Relaxed crystal structures

Fe2O(AsO4) (C2/c), relaxed in r2SCAN+U:
{"group": "C2/c", "cell": {"a": 7.86, "b": 7.809, "c": 7.32, "beta": 120.92}, "sites": [["Fe", "4a", 0, 0, 0], ["Fe", "4c", 0.25, 0.25, 0], ["As", "4e", 0, 0.38, 0.25], ["O", "4e", 0, 0.9013, 0.25], ["O", "8f", 0.0225, 0.2562, 0.0759], ["O", "8f", 0.3022, 1.0111, 0.1365]]}

FeAsO4 (I41md), relaxed in r2SCAN+U:
{"group": "I4_1md", "cell": {"a": 6.319, "c": 5.924}, "sites": [["Fe", "4a", 0, 0, 0], ["As", "4a", 0, 0, 0.5194], ["O", "8b", 0, 0.3074, 0.9867], ["O", "8b", 0, 0.3096, 0.5282]]}

MgFeVO5 (C2/c), relaxed in r2SCAN:
{"group": "C2/c", "cell": {"a": 7.83, "b": 7.834, "c": 7.254, "beta": 119.96}, "sites": [["Fe", "4a", 0, 0, 0], ["Mg", "4c", 0.25, 0.25, 0], ["V", "4e", 0, 0.3813, 0.25], ["O", "4e", 0, 0.9048, 0.25], ["O", "8f", 0.0342, 0.2513, 0.0828], ["O", "8f", 0.2976, 0.0095, 0.1247]]}

CoFeVO5 (C2/c), relaxed in r2SCAN:
{"group": "C2/c", "cell": {"a": 7.795, "b": 7.776, "c": 7.258, "beta": 119.61}, "sites": [["Fe", "4a", 0, 0, 0], ["Co", "4c", 0.25, 0.25, 0], ["V", "4e", 0, 0.3838, 0.25], ["O", "4e", 0, 0.9024, 0.25], ["O", "8f", 0.0349, 0.2536, 0.0822], ["O", "8f", 0.2967, 0.0127, 0.1218]]}

CuFeVO5 (P-1), relaxed in r2SCAN:
{"group": "P-1", "cell": {"a": 5.502, "b": 5.666, "c": 7.11, "alpha": 72.18, "beta": 67.85, "gamma": 85.73}, "sites": [["Cu", "1a", 0, 0, 0], ["Cu", "1g", 0, 0.5, 0.5], ["Fe", "1b", 0, 0, 0.5], ["Fe", "1d", 0.5, 0, 0], ["V", "2i", 0.4037, 0.6378, 0.7225], ["O", "2i", 0.1483, 0.9751, 0.2158], ["O", "2i", 0.1974, 0.691, 0.5816], ["O", "2i", 0.2719, 0.2697, 0.4421], ["O", "2i", 0.3086, 0.8289, 0.8833], ["O", "2i", 0.3872, 0.3383, 0.8541]]}

NiFeVO5 (C2/c), relaxed in r2SCAN:
{"group": "C2/c", "cell": {"a": 7.75, "b": 7.753, "c": 7.266, "beta": 119.87}, "sites": [["Fe", "4a", 0, 0, 0], ["Ni", "4c", 0.25, 0.25, 0], ["V", "4e", 0, 0.383, 0.25], ["O", "4e", 0, 0.8969, 0.25], ["O", "8f", 0.0407, 0.2516, 0.087], ["O", "8f", 0.296, 0.0119, 0.1182]]}

CoFe3V2O10 (C2), relaxed in r2SCAN+U:
{"group": "C2", "cell": {"a": 7.867, "b": 7.852, "c": 14.71, "beta": 120.82}, "sites": [["Fe", "4c", -0.0018, 0, 0.1255], ["Fe", "4c", -0.002, 0.0056, 0.3753], ["Fe", "4c", 0.7486, 0.2497, 0.1257], ["Co", "4c", 0.2495, 0.2563, 0.3766], ["V", "2a", 0, 0.3777, 0], ["V", "4c", -0.0038, 0.6234, 0.252], ["V", "2b", 0, 0.3868, 0.5], ["O", "2a", 0, 0.8922, 0], ["O", "4c", -0.0099, 0.1053, 0.2493], ["O", "2b", 0, 0.9071, 0.5], ["O", "4c", 0.9726, 0.2491, 0.0849], ["O", "4c", 0.0271, 0.7509, 0.1681], ["O", "4c", 0.9645, 0.7541, 0.335], ["O", "4c", 0.0346, 0.2572, 0.4179], ["O", "4c", 0.7026, 0.0071, 0.06], ["O", "4c", 0.2944, 0.9935, 0.1901], ["O", "4c", 0.7011, 0.9963, 0.3154], ["O", "4c", 0.2959, 0.0145, 0.4352]]}

FeSbO4 (I41md), relaxed in PBE0:
{"group": "I4_1md", "cell": {"a": 6.541, "c": 6.163}, "sites": [["Fe", "4a", 0, 0, 0], ["Sb", "4a", 0, 0, 0.5171], ["O", "8b", 0, 0.3033, 0.0052], ["O", "8b", 0, 0.3071, 0.5175]]}

FeSbO4 (P21/c), relaxed in r2SCAN+U:
{"group": "P2_1/c", "cell": {"a": 5.574, "b": 4.655, "c": 5.59, "beta": 112.98}, "sites": [["Fe", "2a", 0, 0, 0], ["Sb", "2d", 0.5, 0, 0.5], ["O", "4e", 0.84, 0.3098, 0.1488], ["O", "4e", 0.3503, 0.2965, 0.6586]]}

FeSbO4 (P2/c), relaxed in r2SCAN+U:
{"group": "P2/c", "cell": {"a": 5.511, "b": 5.508, "c": 5.626, "beta": 119.4}, "sites": [["Fe", "2f", 0.5, 0.6102, 0.25], ["Sb", "2e", 0, 0.1322, 0.25], ["O", "4g", 0.2031, 0.123, 0.6622], ["O", "4g", 0.2924, 0.3723, 0.3398]]}

FeSbO4 (P2/c), relaxed in r2SCAN+U:
{"group": "P2/c", "cell": {"a": 4.611, "b": 5.602, "c": 5.08, "beta": 91.23}, "sites": [["Fe", "2f", 0.5, 0.6556, 0.25], ["Sb", "2e", 0, 0.1656, 0.25], ["O", "4g", 0.2272, 0.1093, 0.9242], ["O", "4g", 0.2688, 0.3875, 0.4174]]}
